Relaxed structures: Im-3m W(110) on P63/mmc Mg(0001)

6 cells of W(110) on 5 of Mg(0001), with [1-1-1] along [1-100]; the film is strained by +1.5% and −0.5% in the plane and −0.2% along its normal. The learned potential PET-MAD placed the film on the substrate, for up to three pairs of terminations. DFT then relaxed up to 6 Å on each side of the interface, with the rest of the substrate held and the rest of the film rigid, and the same atoms of each slab alone.

The interface (Mg25W36), relaxed in r2SCAN+rVV10:
61
Lattice="0 5.4417 0 -7.8544 -2.7208 0 0 0 38.4" pbc="T T F"
Mg -6.283 -1.814 7.307
Mg -4.713 0.907 7.307
Mg -1.571 0.907 7.307
Mg -3.142 3.628 7.307
Mg 0 3.628 7.307
Mg -7.853 -0.908 9.923
Mg -4.711 -0.908 9.923
Mg -6.282 1.813 9.923
Mg -3.14 1.813 9.923
Mg -1.57 4.534 9.923
Mg -6.284 -1.814 12.52
Mg -4.713 0.907 12.52
Mg -1.571 0.907 12.52
Mg -3.142 3.628 12.52
Mg 0 3.628 12.52
Mg -4.763 -0.928 15.036
Mg -3.141 1.775 15.039
Mg -6.23 1.855 15.113
Mg -0.011 1.855 15.058
Mg -1.631 4.527 15.239
Mg -6.545 -1.65 17.72
Mg -4.45 0.48 17.684
Mg -7.597 1.171 17.669
Mg -1.504 1.27 17.686
Mg -3.77 3.154 17.691
W -5.473 2.003 20.037
W -5.418 -0.721 20.101
W -0.213 0.135 20.101
W -2.86 1.135 20.121
W -0.22 2.82 20.137
W -2.76 3.875 20.146
W -6.748 -1.645 22.304
W -4.141 0.192 22.307
W -6.745 1.085 22.302
W -1.513 1.99 22.319
W -4.138 2.909 22.299
W -1.517 4.713 22.317
W -5.442 -0.727 24.538
W -0.201 0.18 24.54
W -2.826 1.087 24.538
W -5.441 1.995 24.535
W -0.203 2.9 24.536
W -2.826 3.808 24.536
W -6.75 -1.635 26.769
W -4.132 0.179 26.769
W -6.75 1.086 26.769
W -1.514 1.993 26.769
W -4.132 2.9 26.769
W -1.514 4.714 26.769
W -5.438 -0.727 28.99
W -0.202 0.18 28.99
W -2.82 1.087 28.99
W -5.438 1.994 28.99
W -0.202 2.901 28.99
W -2.82 3.808 28.99
W -6.744 -1.634 31.132
W -4.126 0.18 31.132
W -6.744 1.087 31.132
W -1.508 1.994 31.132
W -4.126 2.901 31.132
W -1.508 4.715 31.132

The strained slab of Im-3m W(110) alone (W36), relaxed in r2SCAN+rVV10:
36
Lattice="0 5.4417 0 -7.8544 -2.7208 0 0 0 24" pbc="T T F"
W -5.442 -0.731 6.499
W -0.205 0.176 6.499
W -2.824 1.083 6.499
W -5.442 1.991 6.499
W -0.206 2.898 6.499
W -2.824 3.804 6.499
W -6.752 -1.638 8.647
W -4.133 0.176 8.647
W -6.752 1.083 8.647
W -1.515 1.99 8.647
W -4.133 2.897 8.647
W -1.515 4.71 8.648
W -5.443 -0.731 10.884
W -0.207 0.176 10.884
W -2.825 1.083 10.884
W -5.443 1.989 10.884
W -0.206 2.896 10.884
W -2.825 3.803 10.884
W -6.753 -1.638 13.116
W -4.134 0.176 13.116
W -6.753 1.083 13.116
W -1.516 1.989 13.116
W -4.134 2.896 13.116
W -1.516 4.71 13.116
W -5.44 -0.73 15.337
W -0.204 0.177 15.337
W -2.822 1.084 15.337
W -5.44 1.99 15.337
W -0.204 2.897 15.337
W -2.822 3.804 15.337
W -6.746 -1.637 17.479
W -4.128 0.177 17.479
W -6.746 1.084 17.479
W -1.51 1.99 17.479
W -4.128 2.898 17.479
W -1.51 4.711 17.479
